Relaxed structures: Fm-3m SrSe(100) on F-43m ZrCoBi(110)

4 cells of SrSe(100) on 3 of ZrCoBi(110), with [001] along [001]; the film is strained by +4.7% and −1.3% in the plane and −0.3% along its normal. The learned potential PET-MAD placed the film on the substrate, for up to three pairs of terminations. DFT then relaxed up to 6 Å on each side of the interface, with the rest of the substrate held and the rest of the film rigid, and the same atoms of each slab alone.

The interface (33 Bi, 33 Co, 24 Se, 24 Sr and 33 Zr atoms), relaxed in r2SCAN+rVV10:
147
Lattice="0 6.1675 0 -13.0832 0 0 0 0 53.76" pbc="T T F"
Bi -8.726 3.041 6.779
Bi -4.364 3.041 6.779
Bi -0.004 3.041 6.779
Co -10.906 4.608 7.217
Co -6.545 4.608 7.217
Co -2.184 4.608 7.217
Zr -8.725 6.137 7.152
Zr -4.364 6.137 7.152
Zr -0.003 6.137 7.152
Zr -10.903 3.105 9.108
Zr -6.542 3.105 9.108
Zr -2.181 3.105 9.108
Co -8.725 1.503 9.154
Co -4.364 1.503 9.154
Co -0.003 1.503 9.154
Bi -10.905 0.031 9.253
Bi -6.544 0.031 9.253
Bi -2.183 0.031 9.253
Bi -8.723 3.071 11.336
Bi -4.362 3.071 11.336
Bi -0.001 3.071 11.336
Co -10.904 4.622 11.382
Co -6.543 4.622 11.382
Co -2.182 4.622 11.382
Zr -8.722 6.151 11.385
Zr -4.361 6.151 11.385
Zr 0 6.151 11.385
Bi -10.903 0 13.53
Bi -6.542 0 13.53
Bi -2.18 0 13.53
Co -8.722 1.542 13.53
Co -4.361 1.542 13.53
Co 0 1.542 13.53
Zr -10.903 3.084 13.53
Zr -6.542 3.084 13.53
Zr -2.18 3.084 13.53
Zr -8.722 0 15.71
Zr -4.361 0 15.71
Zr 0 0 15.71
Bi -8.722 3.084 15.71
Bi -4.361 3.084 15.71
Bi 0 3.084 15.71
Co -10.903 4.626 15.71
Co -6.542 4.626 15.71
Co -2.18 4.626 15.71
Bi -10.903 0 17.891
Bi -6.542 0 17.891
Bi -2.18 0 17.891
Co -8.722 1.542 17.891
Co -4.361 1.542 17.891
Co 0 1.542 17.891
Zr -10.903 3.084 17.891
Zr -6.542 3.084 17.891
Zr -2.18 3.084 17.891
Zr -8.722 0 20.071
Zr -4.361 0 20.071
Zr 0 0 20.071
Bi -8.722 3.084 20.071
Bi -4.361 3.084 20.071
Bi 0 3.084 20.071
Co -10.903 4.626 20.071
Co -6.542 4.626 20.071
Co -2.18 4.626 20.071
Bi -10.903 0 22.252
Bi -6.542 0 22.252
Bi -2.18 0 22.252
Co -8.722 1.542 22.252
Co -4.361 1.542 22.252
Co 0 1.542 22.252
Zr -10.903 3.084 22.252
Zr -6.542 3.084 22.252
Zr -2.18 3.084 22.252
Bi -8.714 3.084 24.418
Bi -4.36 3.096 24.435
Bi -0.007 3.083 24.419
Co -10.902 4.622 24.388
Zr -8.694 6.162 24.417
Zr -0.028 6.162 24.417
Zr -4.361 0.011 24.468
Co -6.534 4.65 24.465
Co -2.188 4.649 24.465
Bi -10.902 0.07 26.484
Co -8.721 1.526 26.579
Co 0 1.525 26.579
Co -4.361 1.579 26.623
Zr -10.902 3.126 26.575
Zr -6.562 3.166 26.62
Zr -2.158 3.165 26.622
Bi -6.55 0.071 26.677
Bi -2.171 0.069 26.677
Co -10.902 4.608 28.489
Bi -4.362 3.3 28.705
Bi -13.075 3.018 28.768
Bi -8.724 3.024 28.767
Zr -12.948 6.12 28.779
Zr -8.857 6.127 28.777
Zr -4.361 0.255 28.862
Co -6.654 4.862 28.925
Co -2.065 4.854 28.921
Se -10.888 0.88 31.163
Sr -10.893 4.058 31.397
Se -7.439 4.764 31.382
Se -1.266 4.772 31.377
Sr -7.357 1.607 31.504
Sr -1.354 1.613 31.508
Se -4.354 1.225 31.653
Sr -4.354 4.401 31.687
Sr -10.891 1.285 34.475
Se -10.893 4.378 34.516
Sr -7.625 4.549 34.538
Sr -1.076 4.551 34.538
Se -7.648 1.466 34.565
Se -1.052 1.468 34.565
Sr -4.352 1.37 34.658
Se -4.349 4.445 34.679
Se -10.892 1.397 37.678
Sr -7.621 1.397 37.678
Se -4.35 1.397 37.678
Sr -1.079 1.397 37.678
Sr -10.892 4.481 37.678
Se -7.621 4.481 37.678
Sr -4.35 4.481 37.678
Se -1.079 4.481 37.678
Sr -10.892 1.397 40.795
Se -7.621 1.397 40.795
Sr -4.35 1.397 40.795
Se -1.079 1.397 40.795
Se -10.892 4.481 40.795
Sr -7.621 4.481 40.795
Se -4.35 4.481 40.795
Sr -1.079 4.481 40.795
Se -10.893 1.401 43.892
Sr -7.611 1.401 43.918
Se -4.352 1.401 43.892
Sr -1.07 1.401 43.918
Sr -10.882 4.485 43.918
Se -7.623 4.485 43.892
Sr -4.34 4.485 43.918
Se -1.081 4.485 43.892
Sr -10.89 1.401 46.937
Sr -4.348 1.401 46.937
Sr -7.619 4.484 46.937
Sr -1.078 4.484 46.937
Se -7.62 1.401 47.021
Se -1.079 1.401 47.021
Se -10.891 4.485 47.021
Se -4.35 4.485 47.021

The strained slab of Fm-3m SrSe(100) alone (24 Se and 24 Sr atoms), relaxed in r2SCAN+rVV10:
48
Lattice="0 6.1675 0 -13.0832 0 0 0 0 28.8" pbc="T T F"
Se -10.887 1.443 6.616
Se -4.346 1.443 6.616
Se -7.616 4.527 6.616
Se -1.075 4.527 6.616
Sr -7.615 1.442 6.699
Sr -1.074 1.442 6.699
Sr -10.886 4.526 6.699
Sr -4.345 4.526 6.699
Sr -10.886 1.441 9.718
Se -7.617 1.442 9.744
Sr -4.345 1.441 9.718
Se -1.075 1.442 9.744
Se -10.888 4.526 9.744
Sr -7.616 4.525 9.718
Se -4.346 4.526 9.744
Sr -1.074 4.525 9.718
Se -10.888 1.439 12.841
Sr -7.618 1.439 12.841
Se -4.347 1.439 12.841
Sr -1.076 1.439 12.841
Sr -10.888 4.523 12.841
Se -7.618 4.523 12.841
Sr -4.347 4.523 12.841
Se -1.076 4.523 12.841
Sr -10.888 1.439 15.958
Se -7.618 1.439 15.958
Sr -4.347 1.439 15.958
Se -1.076 1.439 15.958
Se -10.888 4.523 15.958
Sr -7.618 4.523 15.958
Se -4.347 4.523 15.958
Sr -1.076 4.523 15.958
Se -10.89 1.444 19.055
Sr -7.608 1.444 19.081
Se -4.348 1.444 19.055
Sr -1.066 1.444 19.081
Sr -10.879 4.527 19.081
Se -7.619 4.527 19.055
Sr -4.337 4.527 19.081
Se -1.078 4.527 19.055
Sr -10.887 1.443 22.1
Sr -4.345 1.443 22.1
Sr -7.616 4.527 22.1
Sr -1.074 4.527 22.1
Se -7.617 1.444 22.184
Se -1.075 1.444 22.184
Se -10.888 4.528 22.184
Se -4.346 4.528 22.184
